Relaxed structures from a DFT study of interstitial H in amorphous In-Ga-Zn oxide (In:Ga:Zn = 2:2:1)

They can include metastable forms and reference structures, such as a clean host or a free molecule. Learned potentials proposed many of the starting structures, and made any amorphous part.

A periodic cell (Ga28HIn28O98Zn14, charge +1), relaxed in r2SCAN:
169
Lattice="12.8194 0 0 0 12.8194 0 0 0 12.8194" pbc="T T T"
Zn 3.614 11.862 0.104
O 5.184 2.615 0.332
O 10.817 2.172 0.559
O 3.431 9.924 0.637
Ga 11.892 5.215 0.664
O 0.349 6.585 0.746
In 1.358 9.818 0.675
O 5.348 12.715 0.688
O 10.52 6.481 0.823
O 7.773 7.761 0.916
O 12.204 9.405 0.883
O 8.056 4.173 0.974
Zn 8.985 9.43 1.037
In 0.229 0.149 1.113
O 2.5 4.162 1.161
Ga 6.578 11.391 1.172
In 2.402 6.29 1.423
O 11.176 11.929 1.381
In 9.328 0.282 1.616
Ga 11.64 7.783 1.61
O 2.09 11.971 1.572
O 3.181 1.721 1.794
In 8.707 6.055 1.804
Ga 5.191 1.455 1.931
O 8.291 11.282 1.933
O 7.068 1.457 2.157
O 11.885 4.326 2.226
O 2.104 8.395 2.245
O 4.898 7.712 2.323
Ga 3.98 9.29 2.322
O 5.674 10.302 2.293
Ga 11.425 2.543 2.44
Zn 6.642 8.504 2.414
O 10.229 8.823 2.426
O 0.125 1.487 2.642
Ga 3.143 3.53 2.789
Zn 11.309 10.537 2.823
Ga 2.694 0.271 2.881
O 9.892 1.606 3.014
In 7.255 3.329 2.965
O 5.037 3.062 3.201
O 7.039 5.551 3.239
O 4.527 0.21 3.317
O 3.335 5.532 3.26
O 12.365 7.316 3.335
Zn 5.236 6.272 3.55
O 9.758 6.068 3.625
Ga 0.927 8.488 3.705
O 0.27 10.2 3.766
O 7.793 8.838 3.926
Zn 8.266 10.745 3.883
O 3.841 10.089 4.139
In 11.856 5.256 4.159
O 2.528 2.686 4.359
O 11.63 2.995 4.424
In 9.874 8.081 4.396
O 10.125 10.722 4.408
Ga 4.991 11.569 4.397
O 1.823 12.781 4.434
O 8.622 3.708 4.452
O 6.801 11.668 4.679
In 0.457 1.612 4.786
Ga 8.224 5.502 4.871
Ga 2.506 6.105 4.854
In 4.698 1.904 4.98
O 0.997 5.128 5.043
O 2.154 7.926 4.985
In 9.826 2.13 5.06
Ga 0.765 11.41 5.085
O 5.219 7.42 5.234
O 12.176 12.62 5.328
O 6.772 1.822 5.478
Ga 3.921 8.766 5.473
O 9.192 0.271 5.805
O 8.573 7.034 5.818
Ga 10.579 11.847 5.815
Ga 7.306 0.114 5.911
In 7.051 8.449 5.93
O 4.594 12.731 5.865
O 6.833 4.853 6.041
O 11.141 8.395 6.025
O 3.572 5.291 6.099
O 11.144 5.441 6.085
In 2.117 3.704 6.322
O 5.382 9.814 6.511
Zn 7.579 3.223 6.633
O 1.393 10.537 6.584
O 0.295 2.657 6.67
H 5.485 10.756 6.735
O 3.846 2.45 6.819
O 8.366 9.855 6.774
O 9.686 3.004 7.007
Zn 11.552 3.804 6.992
In 5.333 5.839 6.999
O 3.361 8.328 7.193
Ga 10.052 9.31 7.224
O 1.846 0.471 7.33
Ga 3.71 0.538 7.36
O 10.976 10.906 7.359
In 11.573 6.849 7.495
Ga 1.657 8.894 7.476
O 6.906 12.429 7.619
O 6.429 7.442 7.85
Ga 1.776 11.604 8.209
Zn 0.314 1.397 8.276
O 11.235 0.84 8.382
O 2.255 4.173 8.354
O 0.314 7.984 8.352
Zn 7.804 10.841 8.367
O 7.331 2.599 8.501
O 9.925 7.913 8.491
O 3.651 11.786 8.497
In 4.905 8.8 8.556
O 11.984 4.985 8.701
In 9.577 1.948 8.803
O 4.729 1.249 8.926
In 3.992 3.192 8.921
O 5.459 4.727 8.923
Zn 8.049 7.058 8.903
Ga 6.706 0.831 8.985
O 1.892 9.897 9.066
In 11.274 11.785 9.291
O 8.571 5.212 9.431
O 6.315 10.048 9.354
O 0.566 12.327 9.445
Ga 0.841 4.401 9.509
Ga 7.105 4.111 9.647
O 9.299 10.647 9.612
O 8.418 0.547 9.761
O 0.39 2.633 9.861
O 3.973 7.576 9.925
Ga 0.542 9.087 9.99
Ga 4.2 12.464 10.127
In 10.552 5.229 10.297
O 11.839 9.966 10.444
O 6.03 12.722 10.547
O 10.101 3.036 10.582
In 10.031 8.735 10.559
O 1.576 5.598 10.662
O 11.395 7.086 10.815
O 8.204 7.717 10.766
In 3.784 5.712 10.895
O 3.698 3.61 10.97
Zn 1.265 0.035 11.119
Ga 6.029 10.35 11.116
O 4.203 10.827 11.141
O 7.169 3.106 11.255
In 8.881 11.95 11.255
O 10.95 12.48 11.352
O 3.173 0.478 11.492
In 11.98 2.36 11.522
Zn 0.418 6.811 11.553
O 1.393 8.633 11.58
O 6.023 5.801 11.724
In 3.605 8.688 11.667
O 11.872 4.467 11.856
Ga 6.901 7.402 12.017
O 5.704 8.765 12.012
In 6.352 1.22 12.091
O 9.845 10.057 12.288
O 7.253 11.018 12.291
O 0.874 1.532 12.444
In 9.03 2.848 12.409
Ga 11.523 10.895 12.364
O 0.512 11.469 12.388
O 8.382 0.813 12.615
In 2.886 2.532 12.586
O 3.425 6.821 12.61
Zn 6.206 4.215 12.688

A periodic cell (Ga28HIn28O98Zn14, charge +1), relaxed in HSE06:
169
Lattice="12.8194 0 0 0 12.8194 0 0 0 12.8194" pbc="T T T"
Zn 3.615 11.869 0.111
O 5.188 2.607 0.319
O 10.842 2.207 0.539
O 3.41 9.925 0.635
Ga 11.894 5.226 0.68
In 1.351 9.803 0.659
O 5.357 12.715 0.696
O 0.361 6.578 0.751
O 10.531 6.487 0.853
O 7.782 7.74 0.918
O 12.21 9.395 0.9
O 8.078 4.169 0.963
Zn 9.014 9.401 1.05
In 0.232 0.15 1.104
O 2.521 4.161 1.159
Ga 6.586 11.385 1.154
In 2.401 6.286 1.43
O 11.187 11.926 1.385
In 9.351 0.255 1.615
Ga 11.652 7.782 1.637
O 2.085 11.99 1.57
O 3.188 1.723 1.791
In 8.714 6.038 1.798
Ga 5.182 1.454 1.934
O 8.29 11.282 1.924
O 7.049 1.473 2.148
O 11.895 4.326 2.233
O 2.105 8.401 2.241
O 5.685 10.272 2.24
O 4.892 7.708 2.331
Ga 3.988 9.289 2.311
Ga 11.427 2.543 2.428
Zn 6.641 8.495 2.402
O 10.245 8.818 2.46
O 0.115 1.478 2.635
Ga 3.147 3.528 2.791
Ga 2.688 0.28 2.882
In 7.246 3.329 2.943
Zn 11.314 10.538 2.851
O 9.895 1.604 2.987
O 5.03 3.056 3.211
O 7.035 5.532 3.22
O 4.515 0.209 3.326
O 3.326 5.529 3.259
O 12.396 7.301 3.338
Zn 5.231 6.267 3.547
O 9.749 6.051 3.618
Ga 0.944 8.49 3.704
O 0.273 10.192 3.794
O 7.79 8.83 3.93
Zn 8.247 10.74 3.881
O 3.873 10.082 4.137
In 11.881 5.252 4.157
O 2.522 2.684 4.352
O 11.621 2.988 4.415
O 8.601 3.685 4.436
In 9.845 8.047 4.398
O 10.107 10.77 4.401
Ga 4.971 11.587 4.432
O 1.805 12.789 4.425
O 6.784 11.671 4.689
In 0.446 1.614 4.777
Ga 8.205 5.479 4.849
Ga 2.515 6.1 4.86
In 4.694 1.904 4.986
In 9.822 2.132 5.037
O 1.014 5.118 5.039
O 2.175 7.92 4.973
Ga 0.761 11.419 5.095
O 5.223 7.407 5.237
O 12.176 12.626 5.337
O 6.751 1.809 5.495
Ga 3.932 8.755 5.469
O 9.188 0.29 5.792
O 8.547 7.006 5.797
Ga 10.571 11.865 5.815
Ga 7.306 0.113 5.916
In 7.046 8.427 5.926
O 4.569 12.744 5.878
O 6.833 4.829 6.028
O 11.1 8.396 6.013
O 3.574 5.295 6.11
O 11.184 5.465 6.074
In 2.122 3.698 6.315
O 5.39 9.789 6.512
O 0.298 2.663 6.65
Zn 7.585 3.204 6.628
O 1.387 10.556 6.597
H 5.499 10.723 6.744
O 3.842 2.459 6.811
O 8.341 9.825 6.785
O 9.702 2.984 6.998
Zn 11.549 3.816 6.978
In 5.349 5.806 6.989
O 3.359 8.349 7.192
Ga 10.035 9.316 7.221
O 1.843 0.486 7.35
Ga 3.702 0.561 7.378
O 10.94 10.917 7.359
In 11.576 6.871 7.486
Ga 1.663 8.919 7.483
O 6.922 12.437 7.628
O 6.423 7.41 7.844
Ga 1.774 11.623 8.222
Zn 0.3 1.407 8.274
O 2.258 4.161 8.343
O 0.312 8.005 8.334
O 11.23 0.829 8.401
Zn 7.784 10.825 8.371
O 7.365 2.591 8.503
O 9.931 7.915 8.483
O 3.638 11.824 8.524
In 4.914 8.752 8.553
O 11.985 5.01 8.691
In 9.591 1.947 8.811
O 4.735 1.278 8.921
In 3.995 3.208 8.927
O 5.489 4.696 8.9
Zn 8.055 7.049 8.908
Ga 6.716 0.839 8.991
O 1.888 9.91 9.068
O 6.281 10.038 9.349
In 11.269 11.777 9.295
Ga 0.845 4.421 9.483
O 8.581 5.208 9.45
O 0.554 12.323 9.452
Ga 7.126 4.093 9.642
O 9.288 10.639 9.615
O 8.427 0.556 9.773
O 0.376 2.664 9.853
O 3.98 7.575 9.947
Ga 0.539 9.098 9.983
Ga 4.206 12.485 10.144
In 10.562 5.234 10.284
O 11.832 9.958 10.433
O 10.121 3.045 10.584
O 1.568 5.619 10.636
In 10.024 8.733 10.556
O 6.025 12.769 10.554
O 11.373 7.086 10.815
O 8.193 7.727 10.763
In 3.751 5.724 10.925
O 3.674 3.633 10.968
Zn 1.256 0.031 11.126
Ga 6.023 10.341 11.112
O 4.213 10.843 11.157
In 8.88 11.947 11.244
O 7.191 3.101 11.258
O 10.93 12.437 11.353
O 3.164 0.487 11.495
In 12.015 2.427 11.534
Zn 0.405 6.811 11.556
O 1.392 8.638 11.567
O 6 5.811 11.747
In 3.609 8.696 11.674
O 11.871 4.507 11.862
Ga 6.897 7.399 12.015
O 5.706 8.766 12.015
In 6.379 1.216 12.12
O 9.851 10.027 12.293
O 7.249 11.043 12.262
O 0.872 1.539 12.442
In 9.049 2.837 12.402
Ga 11.514 10.885 12.367
O 0.502 11.46 12.399
O 8.405 0.813 12.632
In 2.904 2.532 12.587
O 3.398 6.84 12.618
Zn 6.226 4.21 12.676

A periodic cell (Ga28In28O98Zn14), relaxed in r2SCAN:
168
Lattice="12.8194 0 0 0 12.8194 0 0 0 12.8194" pbc="T T T"
Zn 3.645 11.816 0.111
O 5.173 2.599 0.381
O 10.831 2.212 0.551
O 3.441 9.874 0.598
Ga 11.942 5.205 0.657
O 0.399 6.569 0.729
In 1.374 9.777 0.654
O 5.362 12.68 0.726
O 10.553 6.456 0.812
O 7.818 7.704 0.871
O 12.216 9.387 0.867
O 8.058 4.16 0.985
Zn 8.997 9.412 1.02
In 0.313 0.133 1.153
O 2.525 4.114 1.173
Ga 6.603 11.35 1.161
In 2.476 6.266 1.392
O 11.216 11.932 1.388
In 9.356 0.266 1.636
Ga 11.653 7.77 1.602
O 2.136 11.905 1.597
In 8.74 6.018 1.803
O 3.199 1.639 1.854
O 8.319 11.27 1.915
Ga 5.196 1.382 2.015
O 7.075 1.461 2.144
O 11.898 4.331 2.226
O 2.111 8.356 2.209
O 5.739 10.153 2.16
O 4.866 7.638 2.276
Zn 6.646 8.403 2.347
Ga 4.018 9.275 2.292
Ga 11.419 2.553 2.437
O 10.241 8.813 2.408
O 0.101 1.49 2.642
Ga 3.138 3.469 2.809
Zn 11.319 10.521 2.817
Ga 2.832 0.111 2.943
O 9.873 1.64 3.004
In 7.251 3.316 2.986
O 5.034 3.036 3.241
O 7.039 5.537 3.229
O 3.314 5.484 3.265
O 12.378 7.3 3.315
O 4.615 0.133 3.438
Zn 5.216 6.212 3.524
O 9.76 6.08 3.63
Ga 0.949 8.468 3.672
O 0.273 10.175 3.758
O 7.785 8.838 3.866
Zn 8.245 10.748 3.868
O 3.794 10.079 4.042
In 11.854 5.267 4.16
O 2.499 2.678 4.392
O 11.633 3.005 4.424
In 9.837 8.096 4.381
O 10.12 10.725 4.388
O 1.827 12.756 4.433
O 8.628 3.741 4.452
O 6.849 11.751 4.66
In 0.477 1.609 4.763
Ga 5.042 11.36 4.838
Ga 8.193 5.522 4.883
Ga 2.499 6.084 4.857
In 4.716 1.848 5.003
O 2.143 7.905 4.974
In 9.825 2.168 5.065
O 0.977 5.129 5.069
Ga 0.769 11.39 5.072
O 5.191 7.313 5.182
O 12.192 12.613 5.308
Ga 3.95 8.733 5.397
O 6.804 1.858 5.491
O 9.239 0.3 5.788
O 8.515 7.08 5.796
Ga 10.591 11.851 5.79
Ga 7.355 0.152 5.919
In 6.981 8.519 5.868
O 11.123 8.398 6
O 4.602 12.77 5.973
O 6.832 4.876 6.081
O 3.54 5.292 6.134
O 11.117 5.442 6.084
O 5.314 9.875 6.165
In 2.118 3.69 6.332
O 1.387 10.546 6.589
O 0.287 2.645 6.667
Zn 7.558 3.247 6.69
O 8.356 9.878 6.746
O 3.863 2.461 6.839
O 9.676 3.027 7.025
Zn 11.561 3.809 6.986
In 5.313 5.899 6.989
O 3.368 8.33 7.147
Ga 10.037 9.325 7.193
O 10.975 10.914 7.341
O 1.857 0.48 7.369
Ga 3.715 0.559 7.438
Ga 1.666 8.89 7.44
In 11.566 6.86 7.476
O 7.019 12.55 7.656
O 6.399 7.532 7.808
Ga 1.782 11.601 8.225
Zn 0.315 1.402 8.282
O 0.318 7.985 8.317
Zn 7.798 10.888 8.321
O 11.236 0.858 8.401
O 2.244 4.143 8.364
In 4.877 8.966 8.434
O 9.926 7.935 8.468
O 7.302 2.686 8.567
O 3.649 11.784 8.553
O 11.979 4.991 8.694
In 9.59 1.993 8.825
In 4.004 3.204 8.925
Zn 8.027 7.114 8.851
Ga 6.734 0.903 9.04
O 4.731 1.261 8.97
O 5.41 4.802 8.96
O 1.907 9.877 9.044
O 6.319 10.102 9.317
In 11.276 11.792 9.283
O 8.555 5.269 9.45
Ga 0.833 4.405 9.509
O 0.569 12.317 9.461
O 9.298 10.685 9.592
Ga 7.067 4.205 9.735
O 8.444 0.634 9.832
O 0.387 2.635 9.869
O 4.04 7.639 9.854
Ga 0.55 9.072 9.965
Ga 4.243 12.463 10.165
In 10.555 5.251 10.298
O 11.858 9.971 10.418
In 10.048 8.762 10.532
O 10.117 3.084 10.601
O 1.6 5.646 10.589
O 6.062 12.771 10.581
O 8.206 7.784 10.713
In 3.811 5.731 10.769
O 11.405 7.104 10.8
O 3.71 3.619 10.977
Zn 1.278 0.031 11.13
Ga 6.072 10.292 11.102
O 4.261 10.816 11.151
O 7.168 3.101 11.293
In 8.893 11.967 11.252
O 10.967 12.481 11.355
O 3.191 0.454 11.526
In 12.006 2.375 11.545
Zn 0.435 6.802 11.544
O 6.128 5.741 11.632
O 1.413 8.62 11.552
In 3.636 8.662 11.629
O 11.947 4.493 11.831
Ga 6.946 7.367 11.971
O 5.739 8.717 11.997
In 6.373 1.215 12.168
O 9.869 10.061 12.28
O 7.277 11.006 12.267
In 9.031 2.845 12.413
Ga 11.539 10.915 12.379
O 0.536 11.463 12.405
O 0.9 1.524 12.459
O 3.476 6.767 12.542
O 8.412 0.803 12.644
In 2.94 2.503 12.609
Zn 6.185 4.199 12.707

A periodic cell (Ga28HIn28O98Zn14, charge -1), relaxed in r2SCAN:
169
Lattice="12.8194 0 0 0 12.8194 0 0 0 12.8194" pbc="T T T"
Zn 3.698 11.76 0.118
O 5.143 2.498 0.377
O 10.842 2.207 0.546
O 3.475 9.838 0.535
In 1.395 9.785 0.614
Ga 11.995 5.205 0.674
O 0.489 6.535 0.735
O 5.392 12.664 0.743
O 10.621 6.477 0.804
O 7.863 7.689 0.848
O 12.233 9.371 0.819
Zn 9.04 9.392 1.026
Ga 6.62 11.318 1.097
In 0.338 0.123 1.162
O 2.591 4.072 1.154
O 8.323 4.102 1.151
In 2.597 6.239 1.302
O 11.213 11.937 1.397
Ga 11.686 7.785 1.612
O 2.134 11.831 1.614
In 9.314 0.296 1.657
In 8.805 6.009 1.797
O 3.203 1.593 1.897
O 8.321 11.249 1.868
Ga 5.239 1.347 2.038
O 5.769 10.095 2.072
O 7.119 1.425 2.212
O 11.935 4.329 2.235
O 4.858 7.592 2.204
O 2.145 8.362 2.154
Zn 6.658 8.35 2.319
Ga 4.037 9.253 2.251
Ga 11.455 2.544 2.41
O 10.275 8.825 2.412
O 0.145 1.499 2.632
Ga 3.163 3.43 2.809
Zn 11.332 10.55 2.84
Ga 2.862 0.047 2.935
In 7.296 3.34 2.935
O 9.926 1.638 3.013
O 5.06 2.998 3.245
O 3.342 5.468 3.228
O 7.059 5.563 3.222
O 12.424 7.3 3.297
O 4.637 0.09 3.457
Zn 5.235 6.21 3.52
O 9.788 6.101 3.638
Ga 0.986 8.487 3.625
O 0.285 10.183 3.74
Zn 8.209 10.758 3.846
O 7.767 8.845 3.85
O 3.834 10.075 3.994
In 11.885 5.275 4.157
O 2.505 2.719 4.412
O 11.698 3.009 4.432
In 9.821 8.119 4.376
O 10.089 10.714 4.375
O 1.84 12.735 4.407
O 8.61 3.75 4.484
O 6.844 11.768 4.686
In 0.537 1.616 4.772
Ga 2.528 6.069 4.809
Ga 8.179 5.542 4.88
O 2.179 7.89 4.903
Ga 5.023 11.406 4.854
In 9.867 2.2 5.049
In 4.731 1.867 5.054
O 0.993 5.162 5.116
O 5.213 7.348 5.142
Ga 0.771 11.399 5.092
O 12.175 12.617 5.218
Ga 3.948 8.734 5.352
O 6.797 1.904 5.57
O 9.254 0.32 5.717
Ga 10.588 11.869 5.748
O 8.516 7.105 5.79
Ga 7.386 0.196 5.909
In 6.973 8.545 5.883
O 11.123 8.406 5.983
O 4.548 12.791 6.016
O 6.823 4.926 6.099
O 3.587 5.311 6.101
O 11.12 5.424 6.066
O 5.278 9.91 6.159
In 2.158 3.756 6.398
O 1.328 10.395 6.531
O 0.375 2.654 6.716
Zn 7.624 3.325 6.719
O 8.364 9.913 6.729
O 3.757 2.393 6.849
O 9.784 3.004 6.996
Zn 11.614 3.794 6.964
In 5.316 5.961 7.039
O 1.619 0.204 7.107
O 3.362 8.303 7.094
Ga 10.051 9.364 7.165
O 10.995 10.949 7.306
Ga 3.431 0.519 7.378
Ga 1.633 8.766 7.392
In 11.504 6.848 7.452
O 7.135 12.643 7.665
O 6.362 7.631 7.804
Ga 1.742 11.456 8.171
Zn 0.361 1.327 8.28
O 0.305 7.875 8.302
In 4.743 9.267 8.344
Zn 7.838 10.959 8.306
O 11.252 0.869 8.448
O 9.934 7.992 8.45
O 3.662 11.556 8.42
H 5.516 1.932 8.452
O 2.379 4.25 8.466
O 7.616 2.912 8.631
O 11.969 4.982 8.679
Zn 7.995 7.234 8.834
In 9.641 2.057 8.862
Ga 6.82 1.099 8.971
In 4.059 3.037 9
O 5.377 4.816 8.98
O 1.859 9.768 9.002
O 3.262 1.129 9.177
O 6.359 10.141 9.255
In 11.315 11.789 9.277
O 0.619 12.281 9.445
Ga 0.813 4.378 9.458
O 8.619 5.43 9.478
O 9.34 10.741 9.57
O 4.023 7.736 9.742
O 0.367 2.629 9.846
Ga 7.117 4.387 9.847
O 8.419 0.708 9.89
Ga 0.522 8.973 9.953
Ga 4.045 12.469 10.089
In 10.582 5.288 10.311
O 5.791 0.277 10.354
In 3.62 5.771 10.424
O 11.881 9.964 10.393
O 1.512 5.66 10.544
In 10.067 8.809 10.51
O 10.117 3.14 10.649
O 8.192 7.949 10.678
O 11.43 7.152 10.788
Ga 6.073 10.246 11.026
Zn 1.288 0.042 11.117
O 3.877 3.696 11.089
O 4.275 10.806 11.059
In 8.932 12.009 11.237
O 7.119 3.095 11.308
O 10.998 12.489 11.353
O 6.42 5.666 11.486
O 1.438 8.587 11.539
In 11.997 2.398 11.554
Zn 0.411 6.801 11.585
In 3.676 8.607 11.595
O 3.158 0.355 11.706
O 11.99 4.525 11.832
Ga 7.012 7.351 11.933
O 5.781 8.697 11.979
In 6.366 1.157 12.103
O 7.185 11.181 12.127
Zn 5.59 4.127 12.244
O 9.849 10.101 12.276
In 8.981 2.876 12.433
O 3.581 6.636 12.383
Ga 11.532 10.939 12.416
O 0.529 11.47 12.404
O 0.884 1.531 12.453
In 2.937 2.403 12.638
O 8.404 0.817 12.653

A periodic cell (Ga28HIn28O98Zn14, charge -1), relaxed in HSE06:
169
Lattice="12.8194 0 0 0 12.8194 0 0 0 12.8194" pbc="T T T"
Zn 3.703 11.769 0.114
O 5.106 2.508 0.355
O 10.838 2.18 0.54
O 3.469 9.837 0.538
In 1.401 9.779 0.611
Ga 11.981 5.217 0.693
O 0.49 6.521 0.734
O 5.394 12.674 0.745
O 10.629 6.497 0.832
O 7.872 7.687 0.84
O 12.251 9.355 0.815
Zn 9.064 9.389 1.035
O 8.356 4.114 1.13
Ga 6.643 11.353 1.098
In 0.362 0.124 1.156
O 2.581 4.065 1.161
In 2.566 6.225 1.308
O 11.253 11.916 1.398
In 9.424 0.273 1.593
Ga 11.695 7.795 1.635
O 2.141 11.841 1.62
In 8.81 6.011 1.784
O 3.192 1.595 1.9
O 8.342 11.282 1.861
Ga 5.207 1.369 2.038
O 5.783 10.107 2.035
O 7.065 1.483 2.163
O 11.921 4.321 2.24
O 4.878 7.613 2.218
O 2.15 8.368 2.153
Ga 4.054 9.264 2.249
Zn 6.67 8.37 2.303
Ga 11.444 2.536 2.415
O 10.294 8.838 2.438
O 0.12 1.478 2.63
Ga 3.146 3.425 2.82
Ga 2.864 0.051 2.947
In 7.29 3.357 2.891
Zn 11.347 10.554 2.88
O 9.918 1.611 2.994
O 3.327 5.479 3.218
O 7.054 5.551 3.196
O 5.026 3.005 3.271
O 12.451 7.292 3.296
O 4.634 0.109 3.467
Zn 5.228 6.212 3.507
O 9.783 6.1 3.622
Ga 1.006 8.487 3.627
O 7.779 8.857 3.845
O 0.299 10.175 3.765
Zn 8.216 10.777 3.838
O 3.87 10.068 4.002
In 11.9 5.27 4.154
O 2.452 2.728 4.406
O 11.676 2.997 4.427
O 8.605 3.735 4.434
In 9.805 8.097 4.374
O 10.088 10.747 4.386
O 1.826 12.741 4.402
O 6.843 11.762 4.708
In 0.523 1.618 4.767
Ga 8.173 5.518 4.848
Ga 2.534 6.068 4.811
O 2.206 7.889 4.896
Ga 5.029 11.398 4.89
In 9.842 2.196 5.024
In 4.757 1.846 5.059
O 0.999 5.169 5.111
O 5.221 7.327 5.149
Ga 0.778 11.406 5.104
O 12.183 12.618 5.237
Ga 3.965 8.721 5.355
O 6.804 1.883 5.59
O 9.258 0.329 5.723
O 8.494 7.08 5.757
Ga 10.594 11.884 5.761
Ga 7.397 0.184 5.93
In 6.978 8.524 5.859
O 11.096 8.405 5.971
O 4.529 12.787 6.023
O 6.844 4.892 6.079
O 3.589 5.303 6.099
O 11.148 5.452 6.054
O 5.299 9.875 6.169
In 2.157 3.746 6.383
O 1.335 10.421 6.549
O 0.364 2.673 6.701
Zn 7.632 3.302 6.735
O 3.772 2.407 6.828
O 8.345 9.867 6.75
Zn 11.592 3.805 6.945
O 9.778 2.986 6.983
In 5.341 5.896 7.012
O 1.617 0.241 7.125
O 3.367 8.311 7.1
Ga 10.045 9.361 7.161
O 10.971 10.949 7.314
Ga 3.43 0.548 7.404
In 11.531 6.867 7.442
Ga 1.656 8.807 7.416
O 7.15 12.629 7.681
O 6.374 7.569 7.791
Ga 1.746 11.493 8.185
Zn 0.333 1.339 8.27
O 0.316 7.906 8.297
In 4.834 9.089 8.349
Zn 7.818 10.927 8.312
H 5.518 1.912 8.431
O 2.367 4.257 8.448
O 9.957 7.984 8.441
O 3.632 11.655 8.449
O 11.231 0.855 8.458
O 7.628 2.891 8.647
O 11.958 5.003 8.668
Zn 8.035 7.204 8.826
In 9.639 2.05 8.866
Ga 6.821 1.086 8.985
In 4.069 3.076 8.983
O 5.412 4.787 8.951
O 1.871 9.8 9.013
O 3.268 1.206 9.198
O 6.326 10.118 9.264
In 11.302 11.784 9.283
Ga 0.799 4.379 9.425
O 0.595 12.283 9.449
O 8.631 5.405 9.48
O 9.334 10.726 9.576
O 0.329 2.649 9.841
Ga 7.128 4.372 9.848
O 4.003 7.696 9.771
O 8.425 0.699 9.895
Ga 0.537 9.004 9.951
Ga 4.04 12.519 10.102
In 10.583 5.281 10.301
O 5.79 0.303 10.387
O 11.879 9.957 10.393
O 1.466 5.649 10.541
In 3.548 5.773 10.467
In 10.069 8.803 10.508
O 10.12 3.132 10.651
O 8.206 7.933 10.663
O 11.399 7.139 10.797
Ga 6.047 10.272 11.034
Zn 1.272 0.046 11.119
O 3.86 3.735 11.082
O 4.267 10.835 11.08
In 8.924 11.999 11.228
O 7.125 3.093 11.321
O 10.979 12.45 11.36
O 6.443 5.667 11.485
O 1.441 8.585 11.53
In 12.004 2.436 11.567
Zn 0.381 6.812 11.586
In 3.68 8.61 11.609
O 3.137 0.374 11.71
O 11.942 4.533 11.859
Ga 7.021 7.355 11.917
O 5.779 8.691 11.942
In 6.372 1.175 12.135
O 7.19 11.177 12.124
Zn 5.578 4.134 12.218
O 9.862 10.077 12.278
In 8.986 2.866 12.428
O 3.549 6.65 12.404
Ga 11.542 10.917 12.408
O 0.535 11.463 12.411
O 0.873 1.543 12.453
In 2.933 2.41 12.641
O 8.41 0.813 12.659
